Relaxed surfaces of Mo5As4 (I4/m)

Miller indices refer to the conventional cell with roughly a = 9.6 Å, c = 3.3 Å. A slab's termination, or an adsorbate's site, needn't be the most stable one. Unless it was free, the lattice is the bulk crystal's, which may come from another functional.

A (110) slab with H2O added as an adsorbate (As16H2Mo20O), relaxed in r2SCAN with the first 18 atoms held:
39
Lattice="6.5915 0 0 1.6479 6.802 0 0 0 26.0423" pbc="T T F"
As 1.648 5.342 5.949
As 4.944 5.342 5.949
Mo 1.648 0.479 6.411
Mo 4.944 0.479 6.411
As 3.296 2.374 6.706
As 6.591 2.374 6.706
Mo 3.296 4.59 7.848
Mo 6.591 4.59 7.848
Mo 1.648 6.746 8.335
Mo 4.944 6.746 8.335
Mo 1.648 2.184 8.86
Mo 4.944 2.184 8.86
As 1.648 4.461 9.9
As 4.944 4.461 9.9
As 3.296 1.529 10.648
As 6.591 1.529 10.648
Mo 3.296 6.26 10.618
Mo 6.591 6.26 10.618
Mo 3.293 0.547 12.929
Mo 6.592 0.547 12.929
As 3.294 5.278 12.894
As 6.592 5.28 12.896
As 1.643 2.347 13.644
As 4.947 2.346 13.639
Mo 1.649 4.63 14.686
Mo 4.943 4.619 14.678
Mo 1.65 0.06 15.215
Mo 4.938 0.062 15.213
Mo 3.3 2.22 15.686
Mo 6.589 2.19 15.701
As 3.308 4.436 16.814
As 6.58 4.43 16.817
Mo 4.946 6.336 17.141
Mo 1.645 6.317 17.168
As 1.661 1.475 17.601
As 4.931 1.477 17.598
O 1.648 5.841 19.51
H 7.524 5.2 19.607
H 2.457 5.326 19.622

A (110) slab with H2O added as an adsorbate (As16H2Mo20O), relaxed in r2SCAN with the first 18 atoms held:
39
Lattice="6.5915 0 0 1.6479 6.802 0 0 0 26.0423" pbc="T T F"
As 1.648 5.342 5.949
As 4.944 5.342 5.949
Mo 1.648 0.479 6.411
Mo 4.944 0.479 6.411
As 3.296 2.374 6.706
As 6.591 2.374 6.706
Mo 3.296 4.59 7.848
Mo 6.591 4.59 7.848
Mo 1.648 6.746 8.335
Mo 4.944 6.746 8.335
Mo 1.648 2.184 8.86
Mo 4.944 2.184 8.86
As 1.648 4.461 9.9
As 4.944 4.461 9.9
As 3.296 1.529 10.648
As 6.591 1.529 10.648
Mo 3.296 6.26 10.618
Mo 6.591 6.26 10.618
Mo 3.294 0.546 12.927
Mo 6.591 0.546 12.928
As 3.293 5.277 12.895
As 6.592 5.279 12.897
As 1.644 2.346 13.644
As 4.946 2.346 13.637
Mo 1.648 4.63 14.688
Mo 4.941 4.621 14.677
Mo 1.645 0.059 15.211
Mo 4.937 0.062 15.209
Mo 3.297 2.219 15.688
Mo 6.589 2.197 15.7
As 3.305 4.43 16.821
As 6.584 4.425 16.833
Mo 4.947 6.328 17.13
Mo 1.643 6.308 17.164
As 1.659 1.477 17.599
As 4.933 1.473 17.595
O 1.692 5.986 19.517
H 2.183 5.164 19.635
H 2.283 6.688 19.821

A (110) slab with NH3 added as an adsorbate (As16H3Mo20N), relaxed in r2SCAN with the first 18 atoms held:
40
Lattice="6.5915 0 0 1.6479 6.802 0 0 0 26.0423" pbc="T T F"
As 1.648 5.342 5.949
As 4.944 5.342 5.949
Mo 1.648 0.479 6.411
Mo 4.944 0.479 6.411
As 3.296 2.374 6.706
As 6.591 2.374 6.706
Mo 3.296 4.59 7.848
Mo 6.591 4.59 7.848
Mo 1.648 6.746 8.335
Mo 4.944 6.746 8.335
Mo 1.648 2.184 8.86
Mo 4.944 2.184 8.86
As 1.648 4.461 9.9
As 4.944 4.461 9.9
As 3.296 1.529 10.648
As 6.591 1.529 10.648
Mo 3.296 6.26 10.618
Mo 6.591 6.26 10.618
Mo 3.296 0.546 12.928
Mo 6.59 0.546 12.928
As 3.296 5.279 12.896
As 6.59 5.277 12.894
As 1.653 2.347 13.637
As 4.938 2.348 13.643
Mo 1.647 4.621 14.678
Mo 4.944 4.631 14.687
Mo 1.641 0.063 15.209
Mo 4.948 0.061 15.209
Mo 3.293 2.188 15.701
Mo 6.595 2.222 15.685
As 3.288 4.425 16.823
As 6.598 4.431 16.819
Mo 1.648 6.331 17.131
Mo 4.941 6.308 17.175
As 1.631 1.477 17.601
As 4.959 1.476 17.601
N 4.94 5.963 19.474
H 5.718 5.373 19.745
H 4.084 5.499 19.758
H 3.363 0.038 19.977
